Relaxed crystal structures

U2Mo (P6/mmm), relaxed in r2SCAN:
{"group": "P6/mmm", "cell": {"a": 4.795, "c": 2.719}, "sites": [["Mo", "1a", 0, 0, 0], ["U", "2d", "1/3", "2/3", 0.5]]}

U2Mo (P6/mmm), relaxed in PBE:
{"group": "P6/mmm", "cell": {"a": 4.819, "c": 2.748}, "sites": [["Mo", "1a", 0, 0, 0], ["U", "2d", "1/3", "2/3", 0.5]]}

U2Nb (P6/mmm), relaxed in r2SCAN:
{"group": "P6/mmm", "cell": {"a": 4.821, "c": 2.835}, "sites": [["Nb", "1a", 0, 0, 0], ["U", "2d", "1/3", "2/3", 0.5]]}

U2Ta (P6/mmm), relaxed in r2SCAN:
{"group": "P6/mmm", "cell": {"a": 4.839, "c": 2.832}, "sites": [["Ta", "1a", 0, 0, 0], ["U", "2d", "1/3", "2/3", 0.5]]}

U2Cr (P6/mmm), relaxed in r2SCAN:
{"group": "P6/mmm", "cell": {"a": 4.727, "c": 2.621}, "sites": [["Cr", "1a", 0, 0, 0], ["U", "2d", "1/3", "2/3", 0.5]]}

U2Cr (P6/mmm), no spin, relaxed in r2SCAN:
{"group": "P6/mmm", "cell": {"a": 4.652, "c": 2.624}, "sites": [["Cr", "1a", 0, 0, 0], ["U", "2d", "1/3", "2/3", 0.5]]}

U2Mn (P6/mmm), relaxed in r2SCAN:
{"group": "P6/mmm", "cell": {"a": 4.701, "c": 2.695}, "sites": [["Mn", "1a", 0, 0, 0], ["U", "2d", "1/3", "2/3", 0.5]]}

U2W (P6/mmm), relaxed in PBE:
{"group": "P6/mmm", "cell": {"a": 4.84, "c": 2.761}, "sites": [["W", "1a", 0, 0, 0], ["U", "2d", "1/3", "2/3", 0.5]]}

Pa2Re (P6/mmm), relaxed in PBE:
{"group": "P6/mmm", "cell": {"a": 4.969, "c": 2.834}, "sites": [["Re", "1a", 0, 0, 0], ["Pa", "2d", "1/3", "2/3", 0.5]]}
